Relaxed structures: P-3m1 PtSe2(0001) on I4/mmm Hf3Te2(001)

12 cells of PtSe2(0001) on 11 of Hf3Te2(001), with [11-20] along [3-10]; the film is strained by +4.4% and −1.4% in the plane and −2.0% along its normal. The learned potential PET-MAD placed the film on the substrate, for up to three pairs of terminations. DFT then relaxed up to 6 Å on each side of the interface, with the rest of the substrate held and the rest of the film rigid, and the same atoms of each slab alone.

The interface (66 Hf, 36 Pt, 72 Se and 44 Te atoms), relaxed in r2SCAN+rVV10:
218
Lattice="3.6801 11.0402 0 -11.0402 7.3601 0 0 0 44.8" pbc="T T F"
Te -1.835 1.838 6.752
Te -5.515 5.519 6.752
Te -1.835 5.519 6.752
Te -9.195 9.198 6.752
Te -5.515 9.198 6.752
Te -1.835 9.198 6.752
Te 1.845 9.198 6.752
Te -9.195 12.879 6.752
Te -5.515 12.879 6.752
Te -1.835 12.879 6.752
Te -5.515 16.559 6.752
Hf -3.678 3.678 8.073
Hf 0.002 3.678 8.073
Hf -11.038 7.358 8.073
Hf -7.358 7.358 8.073
Hf -3.678 7.358 8.073
Hf 0.002 7.358 8.073
Hf -7.358 11.038 8.073
Hf -3.678 11.038 8.073
Hf 0.002 11.038 8.073
Hf -7.358 14.718 8.073
Hf -3.678 14.718 8.073
Hf -1.838 1.838 9.757
Hf -5.518 5.518 9.757
Hf -1.838 5.518 9.757
Hf -9.198 9.198 9.757
Hf -5.518 9.198 9.757
Hf -1.838 9.198 9.757
Hf 1.842 9.198 9.757
Hf -9.198 12.878 9.757
Hf -5.518 12.878 9.757
Hf -1.838 12.878 9.757
Hf -5.518 16.558 9.757
Hf 0 0 11.457
Hf -3.68 3.68 11.457
Hf 0 3.68 11.457
Hf -7.36 7.36 11.457
Hf -3.68 7.36 11.457
Hf 0 7.36 11.457
Hf -7.36 11.04 11.457
Hf -3.68 11.04 11.457
Hf 0 11.04 11.457
Hf -7.36 14.72 11.457
Hf -3.68 14.72 11.457
Te -1.84 1.84 12.772
Te -5.52 5.52 12.772
Te -1.84 5.52 12.772
Te 1.84 5.52 12.772
Te -9.2 9.2 12.772
Te -5.52 9.2 12.772
Te -1.84 9.2 12.772
Te 1.84 9.2 12.772
Te -5.52 12.88 12.772
Te -1.84 12.88 12.772
Te -5.52 16.56 12.772
Te 0 0 15.855
Te -3.68 3.68 15.855
Te 0 3.68 15.855
Te -7.36 7.36 15.855
Te -3.68 7.36 15.855
Te 0 7.36 15.855
Te -7.36 11.04 15.855
Te -3.68 11.04 15.855
Te 0 11.04 15.855
Te -7.36 14.72 15.855
Te -3.68 14.72 15.855
Hf -1.84 1.84 17.17
Hf -5.52 5.52 17.17
Hf -1.84 5.52 17.17
Hf 1.84 5.52 17.17
Hf -9.2 9.2 17.17
Hf -5.52 9.2 17.17
Hf -1.84 9.2 17.17
Hf 1.84 9.2 17.17
Hf -5.52 12.88 17.17
Hf -1.84 12.88 17.17
Hf -5.52 16.56 17.17
Hf -3.684 3.69 18.883
Hf -0.001 3.684 18.887
Hf -11.037 7.357 18.879
Hf -7.358 7.362 18.891
Hf -3.681 7.364 18.894
Hf 0.001 7.356 18.89
Hf -7.359 11.039 18.893
Hf -3.682 11.039 18.888
Hf 0 11.038 18.877
Hf -7.358 14.712 18.889
Hf -3.682 14.722 18.886
Hf -1.841 1.843 20.579
Hf -5.522 5.526 20.605
Hf -1.843 5.525 20.604
Hf 1.839 5.515 20.609
Hf -9.202 9.199 20.596
Hf -5.52 9.2 20.61
Hf -1.836 9.2 20.599
Hf 1.843 9.195 20.59
Hf -5.52 12.876 20.606
Hf -1.839 12.884 20.588
Hf -5.52 16.557 20.597
Te -3.687 3.684 21.905
Te -0.016 3.669 21.913
Te -7.361 7.359 21.925
Te -3.673 7.371 21.937
Te 0.006 7.362 21.926
Te -7.368 11.03 21.932
Te -3.671 11.048 21.915
Te 0.01 11.047 21.887
Te 3.68 11.035 21.891
Te -7.359 14.714 21.922
Te -3.68 14.722 21.913
Se -5.17 6.13 25.178
Se -1.494 7.059 25.237
Se 2.17 8.005 25.228
Se -7.64 8.926 25.206
Se -3.943 9.807 25.216
Se -6.396 12.592 25.194
Se -2.694 13.481 25.197
Se -5.187 16.279 25.17
Se -0.287 0.652 25.265
Se -2.695 3.368 25.257
Se 0.966 4.319 25.253
Se -0.268 10.735 25.275
Pt -6.781 4.614 26.452
Pt -3.103 5.535 26.5
Pt 0.584 6.47 26.523
Pt -9.229 7.383 26.488
Pt -5.557 8.289 26.472
Pt -1.879 9.21 26.525
Pt 1.809 10.143 26.541
Pt -7.992 11.069 26.504
Pt -4.319 11.975 26.477
Pt -0.641 12.896 26.526
Pt -6.774 14.748 26.475
Pt -0.634 2.791 26.553
Se -7.156 6.757 27.725
Se -5.915 10.445 27.743
Se -4.698 14.135 27.725
Se -4.724 4.02 27.751
Se -1.028 4.955 27.791
Se -3.499 7.681 27.756
Se 0.2 8.614 27.792
Se -9.578 9.534 27.78
Se -2.262 11.373 27.77
Se 1.437 12.302 27.806
Se -8.362 13.23 27.764
Se -7.135 16.89 27.761
Se -0.096 0.677 30.351
Se -2.549 3.437 30.351
Se 1.131 4.357 30.351
Se -5.003 6.197 30.351
Se -1.322 7.117 30.351
Se 2.358 8.037 30.351
Se -7.456 8.957 30.351
Se -3.776 9.877 30.351
Se -0.096 10.797 30.351
Se -6.229 12.637 30.351
Se -2.549 13.557 30.351
Se -5.003 16.317 30.351
Pt -0.48 2.831 31.627
Pt -6.613 4.671 31.627
Pt -2.933 5.591 31.627
Pt 0.747 6.511 31.627
Pt -9.067 7.431 31.627
Pt -5.386 8.351 31.627
Pt -1.706 9.271 31.627
Pt 1.974 10.191 31.627
Pt -7.84 11.111 31.627
Pt -4.16 12.031 31.627
Pt -0.48 12.951 31.627
Pt -6.613 14.791 31.627
Se -4.541 4.064 32.899
Se -0.861 4.984 32.899
Se -6.994 6.824 32.899
Se -3.314 7.744 32.899
Se 0.366 8.664 32.899
Se -9.448 9.584 32.899
Se -5.768 10.504 32.899
Se -2.088 11.424 32.899
Se 1.592 12.344 32.899
Se -8.221 13.264 32.899
Se -4.541 14.184 32.899
Se -6.994 16.944 32.899
Se 0.057 0.713 35.559
Se -2.397 3.473 35.559
Se 1.283 4.393 35.559
Se -4.85 6.233 35.559
Se -1.17 7.153 35.559
Se 2.51 8.073 35.559
Se -7.303 8.993 35.559
Se -3.623 9.913 35.559
Se 0.057 10.833 35.559
Se -6.077 12.673 35.559
Se -2.397 13.593 35.559
Se -4.85 16.353 35.559
Pt -0.319 2.869 36.818
Pt -6.452 4.709 36.818
Pt -2.772 5.629 36.818
Pt 0.908 6.549 36.818
Pt -8.906 7.469 36.818
Pt -5.226 8.389 36.818
Pt -1.546 9.309 36.818
Pt 2.134 10.229 36.818
Pt -7.679 11.149 36.818
Pt -3.999 12.069 36.818
Pt -0.319 12.989 36.818
Pt -6.452 14.829 36.818
Se -1.922 1.343 38.094
Se -4.375 4.103 38.094
Se -0.695 5.023 38.094
Se -6.829 6.863 38.094
Se -3.148 7.783 38.094
Se 0.532 8.703 38.094
Se -9.282 9.623 38.094
Se -5.602 10.543 38.094
Se -1.922 11.463 38.094
Se -8.055 13.303 38.094
Se -4.375 14.223 38.094
Se -6.829 16.983 38.094

The strained slab of P-3m1 PtSe2(0001) alone (36 Pt and 72 Se atoms), relaxed in r2SCAN+rVV10:
108
Lattice="3.6801 11.0402 0 -11.0402 7.3601 0 0 0 26.88" pbc="T T F"
Se -0.258 0.623 6.972
Se -2.712 3.384 6.971
Se 0.968 4.304 6.972
Se -5.165 6.143 6.971
Se -1.485 7.065 6.972
Se 2.195 7.984 6.971
Se -7.618 8.904 6.972
Se -3.939 9.824 6.971
Se -0.259 10.743 6.97
Se -6.392 12.584 6.971
Se -2.712 13.504 6.971
Se -5.165 16.264 6.972
Pt -0.635 2.778 8.249
Pt -6.769 4.618 8.25
Pt -3.088 5.537 8.249
Pt 0.592 6.458 8.249
Pt -9.222 7.379 8.25
Pt -5.542 8.297 8.249
Pt -1.863 9.219 8.249
Pt 1.818 10.139 8.249
Pt -7.995 11.058 8.249
Pt -4.316 11.978 8.249
Pt -0.635 12.898 8.249
Pt -6.769 14.739 8.25
Se -4.693 4.012 9.508
Se -1.013 4.932 9.509
Se -7.147 6.772 9.509
Se -3.466 7.691 9.508
Se 0.214 8.612 9.508
Se -9.6 9.533 9.509
Se -5.92 10.452 9.508
Se -2.24 11.373 9.509
Se 1.44 12.293 9.508
Se -8.373 13.212 9.509
Se -4.693 14.132 9.508
Se -7.147 16.893 9.508
Se -0.097 0.68 12.167
Se -2.55 3.44 12.167
Se 1.13 4.36 12.167
Se -5.003 6.2 12.167
Se -1.323 7.12 12.167
Se 2.357 8.04 12.167
Se -7.457 8.96 12.167
Se -3.777 9.88 12.167
Se -0.097 10.8 12.167
Se -6.23 12.64 12.167
Se -2.55 13.56 12.167
Se -5.003 16.32 12.167
Pt -0.481 2.834 13.442
Pt -6.614 4.674 13.442
Pt -2.934 5.594 13.442
Pt 0.746 6.514 13.442
Pt -9.067 7.434 13.442
Pt -5.387 8.354 13.442
Pt -1.707 9.274 13.442
Pt 1.973 10.194 13.442
Pt -7.841 11.114 13.442
Pt -4.161 12.034 13.442
Pt -0.481 12.955 13.442
Pt -6.614 14.795 13.442
Se -4.542 4.067 14.714
Se -0.862 4.987 14.714
Se -6.995 6.828 14.714
Se -3.315 7.748 14.714
Se 0.365 8.668 14.714
Se -9.449 9.588 14.714
Se -5.769 10.508 14.714
Se -2.088 11.428 14.714
Se 1.592 12.348 14.714
Se -8.222 13.268 14.714
Se -4.542 14.188 14.714
Se -6.995 16.948 14.714
Se 0.056 0.716 17.375
Se -2.398 3.476 17.375
Se 1.282 4.396 17.375
Se -4.851 6.236 17.375
Se -1.171 7.156 17.375
Se 2.509 8.076 17.375
Se -7.304 8.996 17.375
Se -3.624 9.916 17.375
Se 0.056 10.836 17.375
Se -6.078 12.677 17.375
Se -2.398 13.597 17.375
Se -4.851 16.357 17.375
Pt -0.32 2.872 18.634
Pt -6.453 4.712 18.634
Pt -2.773 5.632 18.634
Pt 0.907 6.552 18.634
Pt -8.906 7.472 18.634
Pt -5.227 8.392 18.634
Pt -1.546 9.312 18.634
Pt 2.134 10.232 18.634
Pt -7.68 11.152 18.634
Pt -4 12.072 18.634
Pt -0.32 12.992 18.634
Pt -6.453 14.832 18.634
Se -1.923 1.347 19.91
Se -4.376 4.107 19.91
Se -0.696 5.027 19.91
Se -6.829 6.867 19.91
Se -3.149 7.787 19.91
Se 0.531 8.707 19.91
Se -9.283 9.627 19.91
Se -5.603 10.547 19.91
Se -1.923 11.467 19.91
Se -8.056 13.307 19.91
Se -4.376 14.227 19.91
Se -6.829 16.987 19.91
